Relaxed crystal structures

Na4CoH6 (Im-3m), relaxed in r2SCAN:
{"group": "Im-3m", "cell": {"a": 6.622}, "sites": [["Na", "8c", 0.25, 0.25, 0.25], ["Co", "2a", 0, 0, 0], ["H", "12e", 0.2441, 0, 0]]}

Mg2CoH5 (P4/nmm), relaxed in r2SCAN:
{"group": "P4/nmm", "origin": 2, "cell": {"a": 4.414, "c": 6.541}, "sites": [["Mg", "2a", 0.75, 0.25, 0], ["Mg", "2b", 0.75, 0.25, 0.5], ["Co", "2c", 0.25, 0.25, 0.2579], ["H", "2c", 0.25, 0.25, 0.4939], ["H", "8j", 0.4909, 0.4909, 0.23]]}

ScCoH6 (R-3m), relaxed in r2SCAN:
{"group": "R-3m", "cell": {"a": 5.864, "c": 5.364}, "sites": [["Sc", "3a", 0, 0, 0], ["Co", "3b", 0, 0, 0.5], ["H", "18h", 0.1193, -0.1193, 0.674]]}

ScCoH6 (R-3m), relaxed in r2SCAN:
{"group": "R-3m", "cell": {"a": 4.077, "c": 10.724}, "sites": [["Sc", "3a", 0, 0, 0], ["Co", "3b", 0, 0, 0.5], ["H", "18h", 0.1592, 0.8408, 0.2458]]}

LuCoH6 (R-3m), relaxed in r2SCAN:
{"group": "R-3m", "cell": {"a": 4.2, "c": 10.951}, "sites": [["Lu", "3a", 0, 0, 0], ["Co", "3b", 0, 0, 0.5], ["H", "18h", 0.1626, 0.8374, 0.243]]}

ScCoH6 (C2/m), relaxed in r2SCAN:
{"group": "C2/m", "cell": {"a": 7.101, "b": 4.18, "c": 7.429, "beta": 108.98}, "sites": [["Sc", "4i", 0.1992, 0, 0.7403], ["Co", "2a", 0, 0, 0], ["Co", "2d", 0, 0.5, 0.5], ["H", "4i", 0.2195, 0, 0.0294], ["H", "4i", 0.3264, 0, 0.3178], ["H", "8j", 0.0219, 0.2567, 0.148], ["H", "8j", 0.1004, 0.2409, 0.425]]}

ScCoH6 (C2/c), relaxed in r2SCAN:
{"group": "C2/c", "cell": {"a": 7.344, "b": 4.047, "c": 7.361, "beta": 105.49}, "sites": [["Sc", "4e", 0, 0.1501, 0.25], ["Co", "4c", 0.25, 0.25, 0], ["H", "8f", 0.0622, 0.3725, 0.8786], ["H", "8f", 0.1503, 0.0547, 0.5401], ["H", "8f", 0.2162, 0.4275, 0.1678]]}

Ti2CoH8 (I4/mmm), relaxed in r2SCAN:
{"group": "I4/mmm", "cell": {"a": 2.878, "c": 15.153}, "sites": [["Co", "2a", 0, 0, 0], ["Ti", "4e", 0, 0, 0.3414], ["H", "4d", 0, 0.5, 0.25], ["H", "8g", 0, 0.5, 0.066], ["H", "4e", 0, 0, 0.1599]]}

HfCoH6 (C2/c), relaxed in r2SCAN:
{"group": "C2/c", "cell": {"a": 7.449, "b": 3.92, "c": 7.29, "beta": 102.87}, "sites": [["Hf", "4e", 0, 0.1328, 0.25], ["Co", "4c", 0.25, 0.25, 0], ["H", "8f", 0.0633, 0.3919, 0.8762], ["H", "8f", 0.1381, 0.0671, 0.5345], ["H", "8f", 0.2177, 0.4215, 0.1798]]}
